Relaxed structures from a DFT study of an O vacancy near the interface of Al2O3 on Al0.25Ga0.75N(0001)

They can include metastable forms and reference structures, such as a clean host or a free molecule. Learned potentials proposed many of the starting structures, and made any amorphous part.

A periodic cell (Al71Ga56H4N75O78, charge +1, net moment 1 μB), relaxed in HSE06:
284
Lattice="11.4785 0 0 -0.4415 11.47 0 -0.3357 -0.4538 23.5157" pbc="T T T"
N 3.49 0.891 0.004
N 5.575 3.194 0.031
N 0.796 10.087 0.045
N 8.718 2.401 0.14
N 2.529 4.011 0.106
N 10.944 4.796 0.113
N 7.843 5.516 0.06
N 0.351 1.687 0.187
N 4.727 6.327 0.152
N 3.973 9.329 0.219
N 6.526 0.169 0.315
N 1.735 7.086 0.271
N 10.028 7.846 0.31
N 6.926 8.608 0.338
N 9.087 10.91 0.281
Al 5.166 1.474 0.728
Ga 2.179 2.187 0.717
Ga 10.472 3.007 0.75
Ga 7.349 3.724 0.683
Ga 4.317 4.485 0.745
Ga 2.565 10.626 0.741
Ga 1.218 5.258 0.802
Ga 9.575 6.002 0.816
Ga 6.529 6.735 0.837
Al 3.487 7.583 0.833
Ga 0.353 8.351 0.845
Ga 10.943 11.344 0.779
Al 8.278 0.722 0.872
Al 5.643 9.868 0.914
Ga 8.709 9.111 0.953
N 5.167 1.405 2.668
N 2.15 2.175 2.689
N 10.509 2.974 2.699
N 7.395 3.734 2.679
N 4.312 4.507 2.706
N 3.398 7.568 2.72
N 2.548 10.671 2.702
N 10.938 11.374 2.726
N 8.238 0.684 2.75
N 1.235 5.308 2.751
N 9.608 6.02 2.765
N 6.515 6.796 2.764
N 0.388 8.31 2.783
N 8.731 9.098 2.847
N 5.647 9.906 2.778
Al 3.438 0.936 3.33
Ga 0.361 1.701 3.345
Ga 5.632 3.207 3.315
Ga 2.547 3.982 3.338
Al 6.498 0.2 3.351
Ga 8.73 2.48 3.351
Ga 10.948 4.749 3.381
Ga 7.833 5.502 3.374
Ga 4.739 6.289 3.368
Al 1.679 7.05 3.37
Ga 10.073 7.806 3.402
Ga 6.949 8.587 3.419
Ga 3.854 9.371 3.361
Ga 0.802 10.123 3.386
Ga 9.163 10.905 3.408
N 6.521 0.189 5.247
N 3.403 0.901 5.247
N 0.311 1.725 5.303
N 8.78 2.481 5.309
N 5.642 3.223 5.272
N 2.544 3.981 5.289
N 10.927 4.71 5.338
N 7.812 5.548 5.32
N 4.79 6.32 5.316
N 1.665 7.041 5.268
N 10.037 7.84 5.343
N 3.834 9.391 5.304
N 0.823 10.133 5.333
N 6.987 8.568 5.363
N 9.172 10.848 5.352
Ga 8.285 0.689 5.933
Ga 5.172 1.438 5.901
Ga 2.095 2.197 5.94
Al 10.504 2.961 5.944
Ga 7.412 3.736 5.921
Ga 4.317 4.51 5.895
Ga 1.224 5.258 5.948
Ga 9.606 6.027 5.931
Al 6.529 6.81 5.916
Ga 3.425 7.586 5.924
Ga 0.351 8.333 5.94
Al 8.735 9.091 5.937
Ga 5.629 9.876 5.918
Al 2.547 10.638 5.925
Ga -0.087 -0.075 5.965
N 4.272 4.5 7.835
N 6.534 6.811 7.803
N 8.755 9.104 7.832
N 2.568 10.613 7.825
N -0.054 -0.046 7.921
N 8.287 0.711 7.888
N 5.161 1.452 7.852
N 2.06 2.233 7.919
N 10.5 2.909 7.856
N 7.438 3.704 7.872
N 1.254 5.231 7.925
N 9.621 6.015 7.869
N 3.433 7.626 7.874
N 0.352 8.32 7.888
N 5.586 9.881 7.865
Ga 5.629 3.24 8.443
Ga 4.759 6.303 8.419
Ga 6.963 8.622 8.441
Ga 6.502 0.198 8.503
Ga 3.398 0.927 8.508
Al 0.333 1.695 8.541
Al 8.751 2.455 8.462
Al 2.573 3.975 8.48
Ga 10.911 4.721 8.506
Ga 7.843 5.526 8.471
Ga 1.68 7.056 8.512
Ga 10.061 7.798 8.507
Al 3.857 9.383 8.472
Ga 0.812 10.1 8.538
Ga 9.197 10.892 8.502
N 8.78 2.477 10.346
N 4.771 6.282 10.339
N 5.608 3.275 10.381
N 2.654 3.986 10.394
N 7.814 5.54 10.421
N 6.943 8.701 10.377
N 3.857 9.417 10.37
N 6.465 0.21 10.467
N 3.372 0.896 10.479
N 0.308 1.687 10.495
N 10.879 4.702 10.478
N 1.696 7.03 10.489
N 10.065 7.765 10.456
N 0.855 10.049 10.505
N 9.219 10.889 10.45
Ga 7.408 3.721 10.923
Ga 1.235 5.202 10.898
Ga 5.128 1.518 11.027
Al 10.461 2.937 11.042
Al 4.386 4.566 10.99
Ga 6.507 6.87 10.96
Ga 3.498 7.6 10.976
Ga 8.752 9.112 11
Al 5.599 9.911 10.986
Ga 8.286 0.694 11.057
Ga 2.09 2.233 11.06
Ga 0.343 8.26 11.146
Al 2.558 10.607 11.111
Ga -0.054 -0.178 11.18
Ga 9.542 6.014 11.169
H 8.327 0.73 12.598
O 1.145 4.986 12.733
O 6.605 7.345 12.73
O 5.343 9.9 12.729
O 7.345 3.374 12.761
O 4.738 4.762 12.758
O 3.879 7.474 12.782
O 9.076 8.964 12.827
O 4.75 2.023 12.852
O 10.414 2.976 12.873
O 2.601 10.796 12.911
O 1.888 2.423 12.99
O 9.012 6.118 13.01
O -0.232 10.733 12.992
O 0.236 7.88 13.057
Al 5.7 3.387 13.629
Al 8.165 7.65 13.554
Al 0.528 3.537 13.66
Al 5.326 8.287 13.689
Al 8.768 2.847 13.751
Al 3.99 6.033 13.806
Al 0.834 6.373 13.79
Al 4.178 10.73 13.825
Al 10.587 9.209 13.932
Al 3.338 2.162 13.984
Al 1.151 11.161 14.191
O 8.697 1.28 14.633
O -0.368 5.396 14.632
O 2.406 6.167 14.666
O 5.547 0.395 14.819
Al 9.329 5.707 14.791
O 6.973 8.548 14.765
O 4.155 3.534 14.853
O 5.099 6.777 14.93
O 4.251 9.302 14.863
O 3.103 0.696 15.004
O 9.564 7.604 15.011
O 0.444 0.804 15.064
O 6.693 2.905 15.097
O 9.036 3.954 15.06
O 0.765 9.658 15.133
O 9.493 10.188 15.121
Al 10.174 0.441 15.26
Al 7.049 1.078 15.435
O 0.832 3.354 15.402
O 7.527 5.841 15.544
Al 8.024 9.525 15.836
Al 6.512 7.223 15.999
Al 7.512 4.128 16.186
Al 4.514 0.75 16.349
Al -0.122 4.734 16.334
Al 2.357 6.334 16.436
O 7.277 10.99 16.397
Al 4.027 9.027 16.543
Al 0.547 1.925 16.555
Al 4.368 3.854 16.593
O 2.52 8.09 16.749
O 10.317 1.263 16.79
O 9.745 5.693 16.848
Al 0.995 9.112 16.777
O 0.76 6.095 16.93
Al 9.641 7.47 16.911
O 6.153 1.309 17.045
O 7.974 8.175 17.02
O 3.821 2.263 17.137
O 5.942 4.415 17.238
O 5.321 7.949 17.239
O 3.305 5.124 17.318
O 10.821 8.755 17.312
O 3.946 10.652 17.297
O -0.22 3.395 17.556
O 8.487 3.689 17.685
Al 7.171 0.25 17.919
O 1.498 1.327 18.012
Al 9.611 2.368 17.952
O 1.569 9.801 18.373
O 8.488 1.073 18.638
Al 9.091 5.232 18.553
Al 3.249 2.236 18.805
O 9.731 7.135 18.892
Al 5.049 7.611 18.945
Al 5.904 4.542 19.048
Al 10.281 9.166 18.992
Al 1.503 -0.091 19.106
O 5.909 10.632 19.063
O 2.096 3.594 19.218
Al 2.937 5.212 19.237
O 8.665 9.943 19.211
Al 4.076 10.588 19.2
O -0.655 10.895 19.198
Al 0.269 3.353 19.334
O 4.694 5.956 19.339
O 3.751 8.745 19.286
O 1.704 6.563 19.374
O 3.396 0.534 19.466
O 10.541 2.051 19.496
O 4.766 3.224 19.524
O 10.644 4.838 19.494
Al 1.944 8.364 19.53
Al 9.834 0.379 19.563
O 7.529 5.17 19.565
Al 7.084 9.457 19.611
Al -0.172 6.559 19.692
O 0.137 8.419 19.981
O 1.587 -0.354 21.011
O 6.692 1.994 21.202
O 0.541 3.531 21.216
O 3.065 5.05 21.159
O 4.002 10.56 21.174
O 9.219 0.485 21.268
O 2.087 8.589 21.343
O 3.399 2.211 21.42
Al 5.211 2.854 21.415
O 5.807 4.669 21.405
O 7.191 9.516 21.385
Al 3.18 0.386 21.539
O 8.915 3.765 21.465
Al 7.584 5.044 21.512
O 10.784 6.274 21.452
O 4.981 7.609 21.471
O 7.955 6.887 21.562
O 9.995 9.18 21.595
Al 0.486 9.509 21.621
Al 2.238 3.568 21.738
Al 10.58 4.454 21.714
Al 8.305 2.027 21.761
Al 4.505 5.825 21.795
Al 3.711 8.953 21.869
Al 9.614 7.457 21.998
Al 8.694 10.346 21.97
Al 6.651 7.985 22.056
H 0.013 1.221 22.683
H 6.188 -0.301 22.806
H 1.372 6.653 22.768

A periodic cell (Al71Ga56H4N75O78, charge +1, net moment 1 μB), relaxed in HSE06:
284
Lattice="11.4785 0 0 -0.4415 11.47 0 -0.3357 -0.4538 23.5157" pbc="T T T"
N 3.52 0.869 0.009
N 5.593 3.175 0.036
N 8.736 2.388 0.144
N 2.55 3.988 0.113
N 10.964 4.78 0.103
N 7.857 5.49 0.066
N 4.744 6.311 0.149
N 0.829 10.071 0.052
N 0.368 1.669 0.177
N 3.997 9.309 0.209
N 9.086 10.878 0.191
N 6.543 0.153 0.299
N 1.754 7.067 0.27
N 10.051 7.826 0.3
N 6.946 8.598 0.263
Al 5.189 1.457 0.731
Ga 2.195 2.162 0.711
Ga 10.489 2.993 0.741
Ga 7.366 3.704 0.688
Ga 4.336 4.469 0.746
Ga 2.591 10.606 0.741
Ga 10.935 11.319 0.734
Al 8.303 0.692 0.835
Ga 1.235 5.24 0.796
Ga 9.593 5.987 0.805
Ga 6.55 6.734 0.809
Al 3.504 7.567 0.825
Ga 0.369 8.334 0.838
Ga 8.722 9.099 0.906
Al 5.672 9.846 0.886
N 8.252 0.666 2.725
N 5.18 1.391 2.669
N 2.159 2.159 2.687
N 10.519 2.962 2.695
N 7.404 3.72 2.683
N 4.322 4.494 2.708
N 1.244 5.294 2.75
N 6.526 6.789 2.745
N 3.407 7.555 2.716
N 2.561 10.656 2.702
N 10.94 11.359 2.698
N 9.617 6.007 2.759
N 0.397 8.297 2.78
N 8.739 9.085 2.814
N 5.662 9.889 2.758
Al 6.514 0.183 3.334
Al 3.448 0.922 3.325
Ga 0.366 1.682 3.33
Ga 8.739 2.461 3.338
Ga 5.642 3.195 3.315
Ga 2.555 3.968 3.332
Ga 3.869 9.357 3.35
Ga 10.954 4.737 3.376
Ga 7.841 5.492 3.363
Ga 4.752 6.28 3.358
Al 1.687 7.038 3.364
Ga 10.077 7.796 3.385
Ga 6.963 8.575 3.404
Ga 0.806 10.112 3.369
Ga 9.171 10.886 3.389
N 6.525 0.177 5.235
N 3.405 0.893 5.245
N 0.31 1.716 5.297
N 8.779 2.471 5.304
N 5.643 3.215 5.276
N 2.544 3.974 5.289
N 10.923 4.704 5.338
N 7.811 5.541 5.315
N 4.792 6.312 5.314
N 1.663 7.033 5.267
N 10.034 7.834 5.335
N 3.838 9.381 5.298
N 0.821 10.125 5.324
N 9.172 10.836 5.341
N 6.99 8.558 5.354
Ga 8.286 0.679 5.923
Ga 5.176 1.427 5.891
Ga 2.094 2.189 5.931
Al 10.501 2.954 5.938
Ga 7.415 3.731 5.917
Ga 4.316 4.503 5.891
Ga 1.219 5.25 5.942
Ga 9.603 6.024 5.927
Al 6.53 6.803 5.913
Ga 3.424 7.578 5.917
Ga 0.345 8.326 5.931
Al 8.734 9.083 5.933
Ga 5.633 9.866 5.909
Al 2.547 10.629 5.912
Ga 11.389 -0.083 5.955
N 5.158 1.446 7.845
N 4.261 4.496 7.838
N 6.529 6.808 7.806
N 8.745 9.101 7.834
N 2.56 10.607 7.816
N -0.064 -0.048 7.918
N 8.279 0.707 7.884
N 2.053 2.23 7.917
N 10.489 2.909 7.857
N 7.433 3.707 7.877
N 1.237 5.226 7.925
N 9.608 6.018 7.873
N 3.42 7.619 7.874
N 0.337 8.316 7.887
N 5.58 9.873 7.86
Ga 5.623 3.235 8.435
Ga 4.753 6.3 8.415
Ga 6.954 8.619 8.448
Ga 6.495 0.189 8.497
Ga 3.393 0.922 8.493
Al 0.323 1.696 8.53
Al 8.74 2.45 8.462
Al 2.558 3.976 8.475
Ga 10.893 4.724 8.51
Ga 7.835 5.529 8.485
Ga 1.662 7.049 8.506
Ga 10.045 7.798 8.517
Al 3.849 9.379 8.461
Ga 0.803 10.097 8.527
Ga 9.187 10.888 8.5
N 4.757 6.285 10.34
N 8.759 2.472 10.351
N 5.596 3.272 10.376
N 2.626 3.993 10.398
N 7.795 5.551 10.45
N 6.926 8.702 10.392
N 3.839 9.412 10.361
N 6.45 0.2 10.461
N 3.367 0.893 10.469
N 0.295 1.699 10.49
N 10.842 4.713 10.491
N 1.661 7.024 10.491
N 10.038 7.773 10.477
N 0.84 10.052 10.498
N 9.204 10.89 10.454
Ga 7.393 3.722 10.925
Ga 1.198 5.199 10.915
Ga 3.465 7.596 10.948
Ga 5.124 1.511 11.018
Ga 2.087 2.227 11.034
Al 10.437 2.943 11.04
Al 4.369 4.561 10.97
Ga 6.483 6.88 10.985
Ga 8.731 9.12 11.024
Al 5.574 9.909 10.995
Ga 8.266 0.689 11.066
Ga 0.32 8.268 11.143
Al 2.545 10.605 11.102
Ga -0.065 -0.163 11.156
Ga 9.509 6.035 11.223
H 8.272 0.703 12.607
O 4.687 4.739 12.74
O 5.287 9.892 12.738
O 7.343 3.411 12.771
O 1.05 4.976 12.763
O 6.551 7.39 12.764
O 3.791 7.453 12.763
O 4.777 2.002 12.852
O 10.403 2.977 12.876
O 9.035 8.997 12.871
O 2.581 10.798 12.898
O 1.917 2.399 12.981
O -0.235 10.783 12.976
O 8.971 6.193 13.094
O 0.18 7.915 13.066
Al 0.548 3.45 13.626
Al 5.701 3.385 13.632
Al 8.098 7.705 13.617
Al 5.213 8.279 13.673
Al 8.763 2.902 13.781
Al 3.868 5.985 13.757
Al 0.758 6.392 13.801
Al 10.591 9.308 13.9
Al 4.142 10.749 13.855
Al 3.372 2.136 13.974
Al 1.162 11.184 14.181
O 8.729 1.322 14.629
O 2.325 6.151 14.67
O 5.582 0.375 14.831
O 4.152 3.526 14.84
O 11.032 5.599 14.753
Al 9.255 5.792 14.911
O 4.973 6.717 14.868
O 6.905 8.492 14.906
O 4.196 9.289 14.87
O 3.15 0.658 14.978
O 0.47 0.85 15.045
O 6.698 2.896 15.103
O 9.014 4.015 15.087
O 0.754 9.686 15.122
O 9.521 10.216 15.118
O 9.317 7.692 15.213
Al 10.189 0.468 15.263
Al 7.092 1.055 15.436
O 0.767 3.408 15.372
O 7.447 5.838 15.662
Al 6.288 7.104 15.934
Al 8.088 9.467 15.882
Al 7.496 4.098 16.238
Al 4.576 0.73 16.37
Al -0.166 4.77 16.353
O 7.359 10.997 16.356
Al 2.314 6.306 16.451
Al 0.564 1.959 16.559
Al 4.368 3.845 16.585
Al 4.003 9.009 16.564
O 2.493 8.068 16.729
O 10.355 1.269 16.794
Al 0.998 9.114 16.759
O 9.687 5.725 16.91
O 6.209 1.274 17.062
O 3.87 2.243 17.12
O 0.754 6.051 17.054
Al 9.58 7.501 17.113
O 5.272 7.865 17.22
O 5.933 4.377 17.261
O 3.309 5.112 17.294
O 10.842 8.752 17.344
O 3.988 10.634 17.3
O 8.006 8.466 17.419
O -0.205 3.404 17.557
O 8.501 3.665 17.704
Al 7.246 0.203 17.907
O 1.574 1.354 17.987
Al 9.634 2.357 17.966
O 1.591 9.796 18.343
O 8.534 1.056 18.641
Al 9.097 5.197 18.608
Al 3.298 2.223 18.796
O 6.051 10.443 18.94
O 9.722 7.08 18.961
Al 5.081 7.568 18.971
Al 10.457 9.322 19.003
Al 1.636 -0.069 19.087
Al 5.91 4.506 19.073
O 2.133 3.581 19.209
Al 2.949 5.201 19.243
Al 7.354 9.194 19.2
Al 4.218 10.551 19.207
O -0.524 11.015 19.191
Al 0.306 3.349 19.336
O 4.695 5.909 19.335
O 3.789 8.732 19.258
O 8.859 10.037 19.327
O 3.481 0.504 19.439
O 1.748 6.561 19.398
O 10.564 2.072 19.502
O 4.796 3.176 19.533
O 10.67 4.816 19.525
Al 1.993 8.363 19.521
Al 9.892 0.396 19.586
O 7.532 5.13 19.58
Al -0.135 6.55 19.689
O 0.193 8.42 19.962
O 1.674 -0.383 21.009
O 7.291 9.372 21.148
O 6.718 1.969 21.212
O 0.578 3.506 21.217
O 3.085 5.019 21.166
O 4.088 10.541 21.164
O 9.266 0.493 21.281
O 2.137 8.579 21.336
O 3.427 2.179 21.423
Al 5.236 2.826 21.426
O 5.822 4.639 21.407
O 5.004 7.572 21.43
Al 3.241 0.356 21.549
O 8.943 3.744 21.468
Al 7.605 5.008 21.533
O 10.854 6.267 21.456
O 8.01 6.818 21.567
O 10.08 9.157 21.606
Al 0.541 9.495 21.637
Al 2.267 3.539 21.746
Al 10.614 4.442 21.695
Al 8.335 2.005 21.765
Al 4.523 5.8 21.793
Al 8.693 10.284 21.832
Al 3.763 8.931 21.859
Al 9.659 7.436 21.981
Al 6.701 7.964 21.96
H 0.025 1.218 22.673
H 6.194 -0.309 22.79
H 1.384 6.63 22.767

A periodic cell (Al71Ga56H4N75O78), relaxed in HSE06:
284
Lattice="11.4785 0 0 -0.4415 11.47 0 -0.3357 -0.4538 23.5157" pbc="T T T"
N 3.484 0.896 0.009
N 5.573 3.191 0.043
N 0.795 10.091 0.049
N 8.717 2.404 0.148
N 2.528 4.01 0.108
N 10.944 4.799 0.112
N 7.841 5.511 0.07
N 0.349 1.689 0.191
N 4.717 6.312 0.18
N 3.955 9.333 0.237
N 6.524 0.168 0.319
N 1.732 7.087 0.276
N 10.028 7.848 0.317
N 6.92 8.603 0.302
N 9.093 10.916 0.283
Al 5.164 1.471 0.723
Ga 2.177 2.188 0.713
Ga 10.47 3.01 0.746
Ga 7.345 3.724 0.682
Ga 2.56 10.629 0.741
Ga 4.315 4.48 0.753
Ga 1.218 5.259 0.797
Ga 9.571 6.004 0.811
Ga 6.529 6.745 0.82
Al 3.485 7.583 0.838
Ga 0.35 8.355 0.842
Ga 10.939 11.343 0.775
Al 8.278 0.72 0.867
Ga 8.691 9.112 0.93
Al 5.643 9.858 0.897
N 5.164 1.401 2.67
N 2.146 2.175 2.692
N 10.508 2.974 2.701
N 7.393 3.732 2.685
N 4.308 4.501 2.717
N 3.394 7.567 2.728
N 2.543 10.672 2.708
N 10.936 11.375 2.729
N 8.236 0.684 2.75
N 1.233 5.307 2.752
N 9.606 6.019 2.765
N 6.514 6.797 2.76
N 0.386 8.311 2.785
N 8.726 9.098 2.836
N 5.646 9.902 2.771
Al 6.496 0.195 3.343
Al 3.435 0.935 3.328
Ga 0.358 1.7 3.343
Ga 8.728 2.478 3.347
Ga 5.63 3.203 3.313
Ga 2.543 3.981 3.338
Ga 10.945 4.749 3.377
Ga 7.83 5.502 3.367
Ga 4.74 6.288 3.361
Al 1.676 7.049 3.368
Ga 10.068 7.808 3.39
Ga 6.947 8.585 3.41
Ga 3.853 9.372 3.353
Ga 0.799 10.123 3.384
Ga 9.16 10.901 3.398
N 6.519 0.186 5.243
N 3.4 0.9 5.249
N 0.309 1.723 5.304
N 8.779 2.479 5.309
N 5.64 3.219 5.274
N 2.541 3.979 5.292
N 10.924 4.708 5.338
N 7.809 5.546 5.317
N 4.788 6.318 5.315
N 1.661 7.039 5.269
N 10.033 7.839 5.338
N 3.833 9.39 5.301
N 0.82 10.132 5.334
N 9.17 10.845 5.348
N 6.985 8.566 5.36
Ga 8.283 0.685 5.928
Ga 5.17 1.434 5.898
Ga 2.092 2.195 5.939
Al 10.501 2.959 5.942
Ga 7.411 3.734 5.917
Ga 4.315 4.508 5.891
Ga 1.22 5.256 5.946
Ga 9.604 6.027 5.925
Al 6.527 6.808 5.911
Ga 3.423 7.585 5.918
Ga 0.347 8.332 5.935
Al 8.732 9.089 5.932
Ga 5.628 9.874 5.913
Al 2.545 10.636 5.922
Ga 11.388 -0.077 5.961
N 4.269 4.497 7.832
N 6.533 6.809 7.799
N 8.753 9.101 7.828
N 2.565 10.61 7.823
N -0.057 -0.049 7.919
N 8.284 0.708 7.886
N 5.159 1.448 7.851
N 2.057 2.23 7.919
N 10.499 2.906 7.855
N 7.437 3.701 7.869
N 1.251 5.228 7.923
N 9.619 6.013 7.865
N 3.432 7.624 7.869
N 0.349 8.318 7.884
N 5.584 9.879 7.86
Ga 5.627 3.236 8.44
Ga 4.758 6.3 8.414
Ga 6.961 8.621 8.438
Ga 6.5 0.194 8.503
Ga 3.395 0.924 8.509
Al 0.331 1.692 8.542
Al 8.749 2.452 8.46
Al 2.571 3.972 8.478
Ga 10.908 4.719 8.505
Ga 7.841 5.524 8.468
Ga 1.678 7.054 8.507
Ga 10.059 7.796 8.505
Al 3.856 9.381 8.468
Ga 0.81 10.097 8.537
Ga 9.195 10.888 8.501
N 8.778 2.473 10.343
N 4.77 6.278 10.334
N 5.606 3.27 10.376
N 2.652 3.981 10.389
N 7.812 5.537 10.417
N 6.94 8.701 10.372
N 3.855 9.415 10.366
N 9.217 10.885 10.448
N 6.462 0.207 10.465
N 3.369 0.892 10.48
N 0.306 1.683 10.495
N 10.878 4.699 10.477
N 1.694 7.028 10.48
N 10.064 7.761 10.452
N 0.853 10.044 10.502
Ga 7.406 3.717 10.921
Ga 1.236 5.201 10.894
Ga 5.125 1.514 11.031
Al 10.459 2.933 11.045
Al 4.385 4.56 10.987
Ga 6.505 6.869 10.957
Ga 3.496 7.597 10.971
Ga 8.749 9.108 11.002
Al 5.594 9.908 10.992
Ga 8.284 0.69 11.056
Ga 2.087 2.231 11.068
Ga 0.342 8.255 11.147
Al 2.556 10.601 11.113
Ga -0.057 -0.184 11.185
Ga 9.54 6.012 11.171
H 8.326 0.721 12.596
O 1.162 4.99 12.725
O 6.607 7.352 12.72
O 5.33 9.903 12.732
O 7.339 3.366 12.754
O 4.735 4.752 12.752
O 3.877 7.473 12.772
O 9.078 8.955 12.822
O 4.745 2.017 12.851
O 10.409 2.976 12.871
O 2.595 10.783 12.91
O 1.886 2.427 12.992
O 9.009 6.111 13.007
O 0.243 7.87 13.049
O -0.236 10.724 12.99
Al 5.697 3.377 13.635
Al 8.163 7.646 13.558
Al 0.519 3.557 13.668
Al 5.325 8.288 13.697
Al 8.759 2.844 13.757
Al 3.995 6.032 13.795
Al 0.847 6.37 13.793
Al 4.167 10.73 13.847
Al 10.583 9.191 13.948
Al 3.334 2.154 13.989
Al 1.145 11.146 14.192
O 8.7 1.273 14.628
O -0.358 5.359 14.605
O 2.419 6.163 14.661
O 5.557 0.395 14.824
Al 9.339 5.704 14.793
O 6.976 8.553 14.755
O 4.163 3.52 14.854
O 5.119 6.766 14.897
O 4.248 9.297 14.875
O 3.114 0.676 14.994
O 9.601 7.598 14.99
O 0.451 0.792 15.07
O 6.707 2.905 15.091
O 9.037 3.952 15.055
O 0.746 9.642 15.125
O 9.484 10.188 15.116
Al 10.176 0.44 15.264
O 0.846 3.346 15.402
Al 7.059 1.073 15.452
O 7.535 5.849 15.534
Al 8.014 9.534 15.841
Al 6.507 7.227 16.006
Al 7.516 4.136 16.187
Al -0.11 4.734 16.332
Al 4.532 0.744 16.366
Al 2.374 6.344 16.436
O 7.284 11 16.414
Al 0.554 1.925 16.559
Al 4.371 3.851 16.598
Al 4.034 9.017 16.571
O 2.509 8.098 16.738
O 10.32 1.283 16.78
O 9.759 5.692 16.827
Al 0.987 9.108 16.778
O 0.762 6.115 16.887
Al 9.65 7.471 16.903
O 6.168 1.319 17.049
O 7.994 8.167 16.985
O 3.827 2.258 17.142
O 5.947 4.419 17.232
O 5.303 7.919 17.207
O 3.303 5.117 17.311
O 10.808 8.766 17.312
O 3.96 10.654 17.303
O -0.2 3.406 17.558
O 8.504 3.703 17.677
Al 7.173 0.258 17.952
O 1.505 1.33 18.012
Al 9.621 2.377 17.959
O 1.563 9.808 18.361
O 8.499 1.097 18.637
Al 9.096 5.244 18.558
Al 3.26 2.239 18.817
O 9.732 7.115 18.877
Al 5.893 4.585 19.046
Al 5.223 7.681 19.004
Al 10.254 9.183 18.993
Al 1.503 -0.093 19.103
O 5.916 10.707 19.118
O 2.111 3.604 19.229
Al 2.965 5.239 19.242
Al 4.109 10.578 19.221
O -0.66 10.904 19.185
Al 0.282 3.356 19.338
O 4.702 5.989 19.338
O 3.761 8.744 19.279
O 8.64 9.953 19.257
O 1.698 6.565 19.362
O 3.402 0.532 19.477
O 10.556 2.052 19.493
O 4.774 3.242 19.525
O 10.651 4.84 19.503
Al 1.968 8.368 19.516
Al 9.821 0.373 19.568
O 7.536 5.152 19.573
Al 7.026 9.365 19.618
Al -0.168 6.572 19.694
O 0.13 8.427 19.963
O 1.579 -0.35 21.01
O 6.699 2.014 21.216
O 0.544 3.532 21.223
O 3.06 5.058 21.17
O 3.989 10.555 21.204
O 9.246 0.512 21.284
O 2.067 8.585 21.342
O 3.405 2.215 21.422
Al 5.215 2.869 21.406
O 5.8 4.679 21.427
O 7.193 9.571 21.434
Al 3.178 0.384 21.532
O 8.92 3.771 21.475
Al 7.581 5.049 21.508
O 10.787 6.286 21.454
O 7.961 6.878 21.583
O 4.913 7.593 21.566
O 10.006 9.185 21.609
Al 0.477 9.507 21.611
Al 2.242 3.572 21.733
Al 10.582 4.463 21.705
Al 8.313 2.035 21.765
Al 4.493 5.832 21.817
Al 3.691 8.942 21.877
Al 9.607 7.463 22.002
Al 6.629 8.005 21.978
Al 8.691 10.358 21.96
H 0.008 1.221 22.687
H 6.196 -0.312 22.81
H 1.372 6.658 22.773
